Relaxed structures: AuSbAs

In AuSbAs at 1 GPa, every Au atom was replaced by Cu, Zn or Ag. Each began in the structure of AuSbAs, and the atoms and the lattice relaxed at 1 GPa within its symmetry.

AuSbAs (P213), at 1 GPa, relaxed in MS1 (VASP):
{"group": "P2_13", "cell": {"a": 6.411}, "sites": [["As", "4a", 0.1179, 0.8821, 0.3821], ["Au", "4a", 0.0124, 0.0124, 0.0124], ["Sb", "4a", 0.1234, 0.6234, 0.8766]]}

CuSbAs (P213), at 1 GPa, relaxed in r2SCAN (our DFT code):
{"group": "P2_13", "cell": {"a": 6.159}, "sites": [["As", "4a", 0.1255, 0.8745, 0.3745], ["Cu", "4a", 0.0148, 0.0148, 0.0148], ["Sb", "4a", 0.1246, 0.6246, 0.8754]]}

CuSbAs (P213), at 1 GPa, relaxed in PBEsol (our DFT code):
{"group": "P2_13", "cell": {"a": 6.099}, "sites": [["As", "4a", 0.1266, 0.8734, 0.3734], ["Cu", "4a", 0.0161, 0.0161, 0.0161], ["Sb", "4a", 0.1279, 0.6279, 0.8721]]}

CuSbAs (P213), at 1 GPa, relaxed in MS1 (VASP):
{"group": "P2_13", "cell": {"a": 6.096}, "sites": [["As", "4a", 0.1262, 0.8738, 0.3738], ["Cu", "4a", 0.0157, 0.0157, 0.0157], ["Sb", "4a", 0.129, 0.629, 0.871]]}

ZnSbAs (P213), at 1 GPa, relaxed in r2SCAN (our DFT code):
{"group": "P2_13", "cell": {"a": 6.405}, "sites": [["As", "4a", 0.1219, 0.8781, 0.3781], ["Sb", "4a", 0.114, 0.614, 0.886], ["Zn", "4a", 0.0215, 0.0215, 0.0215]]}

ZnSbAs (P213), at 1 GPa, relaxed in PBEsol (our DFT code):
{"group": "P2_13", "cell": {"a": 6.327}, "sites": [["As", "4a", 0.1232, 0.8768, 0.3768], ["Sb", "4a", 0.1191, 0.6191, 0.8809], ["Zn", "4a", 0.0221, 0.0221, 0.0221]]}

ZnSbAs (P213), at 1 GPa, relaxed in MS1 (VASP):
{"group": "P2_13", "cell": {"a": 6.346}, "sites": [["As", "4a", 0.1201, 0.8799, 0.3799], ["Sb", "4a", 0.1222, 0.6222, 0.8778], ["Zn", "4a", 0.025, 0.025, 0.025]]}

AgSbAs (P213), at 1 GPa, relaxed in r2SCAN (our DFT code):
{"group": "P2_13", "cell": {"a": 6.498}, "sites": [["Ag", "4a", 0.0113, 0.0113, 0.0113], ["As", "4a", 0.119, 0.881, 0.381], ["Sb", "4a", 0.115, 0.615, 0.885]]}

AgSbAs (P213), at 1 GPa, relaxed in PBEsol (our DFT code):
{"group": "P2_13", "cell": {"a": 6.42}, "sites": [["Ag", "4a", 0.013, 0.013, 0.013], ["As", "4a", 0.1197, 0.8803, 0.3803], ["Sb", "4a", 0.1196, 0.6196, 0.8804]]}

AgSbAs (P213), at 1 GPa, relaxed in MS1 (VASP):
{"group": "P2_13", "cell": {"a": 6.431}, "sites": [["Ag", "4a", 0.0128, 0.0128, 0.0128], ["As", "4a", 0.1189, 0.8811, 0.3811], ["Sb", "4a", 0.1207, 0.6207, 0.8793]]}
